Relaxed point defects in Hf2TcPd (Fm-3m)

Each is one defect in a periodic cell, named by the atoms that it adds and removes. Nearby atoms may have rearranged, and its site needn't be the most stable one. Unless it was free, the lattice is the bulk crystal's, which may come from another functional.

One interstitial O atom (Hf32OPd16Tc16), relaxed in r2SCAN with the lattice free:
65
Lattice="-6.5306 6.5305 6.6225 -6.5306 -6.5306 6.6224 6.5306 -6.5306 6.6224" pbc="T T T"
Hf -1.632 -1.635 1.712
Pd -3.282 -3.285 3.336
Tc 0.009 -3.285 3.339
Tc -3.282 0.006 3.339
Hf -1.634 -1.637 4.979
Pd -3.272 -6.525 6.621
Tc 0.009 -6.525 6.628
Pd 3.29 -6.525 6.621
Pd -6.522 -3.275 6.621
Tc -3.273 -3.276 6.606
Pd 0.009 -3.288 6.624
Tc -6.522 0.006 6.628
Pd -3.285 0.006 6.624
Pd -6.522 3.287 6.621
Tc -6.522 -6.525 7.072
Hf -1.663 -1.666 8.229
Hf -4.881 -8.166 8.335
Hf -1.633 -8.142 8.277
Hf 1.65 -8.142 8.277
Hf -8.163 -4.884 8.335
Hf -4.881 -4.884 8.335
Hf -1.633 -4.907 8.277
Hf 1.65 -4.907 8.277
Hf -8.139 -1.636 8.277
Hf -4.904 -1.636 8.277
Hf -8.139 1.647 8.277
Hf -4.904 1.647 8.277
Tc 0.009 -9.785 9.922
Pd 0.009 -6.525 9.931
Tc 0.009 -3.264 9.922
Tc -9.782 0.006 9.922
Pd -6.522 0.006 9.931
Tc -3.261 0.006 9.922
Pd -3.231 -9.816 9.958
Pd -6.522 -6.525 10.031
Tc -3.231 -6.525 9.961
Pd -9.813 -3.234 9.958
Tc -6.522 -3.234 9.961
Pd -3.231 -3.234 9.958
Hf -1.573 -1.576 11.546
Hf -4.879 -8.168 11.602
Hf -1.609 -8.174 11.59
Hf 1.626 -8.174 11.59
Hf -8.165 -4.882 11.602
Hf -4.879 -4.882 11.602
Hf -1.609 -4.875 11.59
Hf 1.626 -4.875 11.59
Hf -8.171 -1.612 11.59
Hf -4.872 -1.612 11.59
Hf -8.171 1.623 11.59
Hf -4.872 1.623 11.59
Tc -3.24 -9.806 13.229
Tc -6.522 -6.525 13.153
Pd -3.228 -6.525 13.246
Tc -9.803 -3.243 13.229
Pd -6.522 -3.231 13.246
Tc -3.24 -3.243 13.229
Hf -4.85 -8.197 14.852
Hf -8.194 -4.853 14.852
Hf -4.85 -4.853 14.852
Pd -6.522 -6.525 16.042
Hf -4.94 -8.107 18.168
Hf -8.104 -4.943 18.168
Hf -4.94 -4.943 18.168
O -6.522 -6.525 18.31
